Relaxed structures: I4/mmm Ca4Sb2O(001) on Fm-3m TmN(100)

1 cell of Ca4Sb2O(001) on 2 of TmN(100), with [100] along [001]; the film is strained by +2.1% and +2.1% in the plane and −0.9% along its normal. The learned potential PET-MAD placed the film on the substrate, for up to three pairs of terminations. DFT then relaxed up to 6 Å on each side of the interface, with the rest of the substrate held and the rest of the film rigid, and the same atoms of each slab alone.

The interface (12 Ca, 20 N, 3 O, 6 Sb and 20 Tm atoms), relaxed in r2SCAN+rVV10:
61
Lattice="3.3775 3.3775 0 -3.3775 3.3775 0 0 0 60.48" pbc="T T F"
N -0.003 3.375 7.443
N 3.374 3.375 7.443
Tm -1.689 5.064 7.391
Tm 1.689 5.064 7.391
N 1.686 1.689 9.793
Tm -3.376 3.377 9.812
Tm 0.001 3.377 9.812
N 1.686 5.067 9.793
N 0 0 12.303
Tm -1.689 1.689 12.303
Tm 1.689 1.689 12.303
N 0 3.378 12.303
Tm 0 0 14.692
N -1.689 1.689 14.692
N 1.689 1.689 14.692
Tm 0 3.378 14.692
N 0 0 17.08
Tm -1.689 1.689 17.08
Tm 1.689 1.689 17.08
N 0 3.378 17.08
Tm 0 0 19.468
N -1.689 1.689 19.468
N 1.689 1.689 19.468
Tm 0 3.378 19.468
N 0 0 21.856
Tm -1.689 1.689 21.856
Tm 1.689 1.689 21.856
N 0 3.378 21.856
Tm 0 0 24.244
N -1.689 1.689 24.244
N 1.689 1.689 24.244
Tm 0 3.378 24.244
Tm -1.689 1.689 26.624
Tm 1.689 1.689 26.631
N 0 0 26.655
N 0 3.377 26.655
N 1.689 1.69 28.807
Tm 0 3.377 29.01
Tm 3.377 3.377 29.01
N -1.689 1.689 29.195
Ca 1.688 5.066 31.761
Sb 1.688 1.687 32.105
Ca -0.001 3.376 34.384
Ca 3.376 3.376 34.384
O 1.688 5.065 34.35
Sb 1.688 1.688 36.624
Ca 1.687 5.064 37.032
Ca 1.687 1.688 39.798
Sb 1.686 5.065 40.206
O 1.687 1.689 42.44
Ca -0.002 3.376 42.44
Ca 3.376 3.376 42.442
Sb 1.688 5.065 44.676
Ca 1.687 1.687 45.083
Ca 1.687 5.066 47.849
Sb 1.686 1.688 48.257
Ca -0.001 3.374 50.485
O 1.687 5.065 50.54
Ca -0.003 6.75 50.485
Sb 1.686 1.688 52.732
Ca 1.69 5.064 52.961

The strained slab of I4/mmm Ca4Sb2O(001) alone (12 Ca, 3 O and 6 Sb atoms), relaxed in r2SCAN+rVV10:
21
Lattice="3.3775 3.3775 0 -3.3775 3.3775 0 0 0 34.56" pbc="T T F"
Ca -1.687 1.688 6.751
Sb 1.685 1.685 6.981
Ca -0.004 3.374 9.232
Ca 3.373 3.373 9.232
O 1.686 5.064 9.173
Sb 1.686 1.687 11.473
Ca 1.685 5.064 11.88
Ca 1.684 1.687 14.646
Sb 1.683 5.064 15.054
O 1.684 1.688 17.289
Ca -0.005 3.376 17.288
Ca 3.374 3.375 17.29
Sb 1.686 5.064 19.524
Ca 1.685 1.686 19.932
Ca 1.684 5.065 22.698
Sb 1.683 1.687 23.105
Ca -0.003 3.373 25.334
Ca 3.373 3.372 25.333
O 1.685 5.064 25.388
Sb 1.684 1.688 27.581
Ca 1.688 5.063 27.809
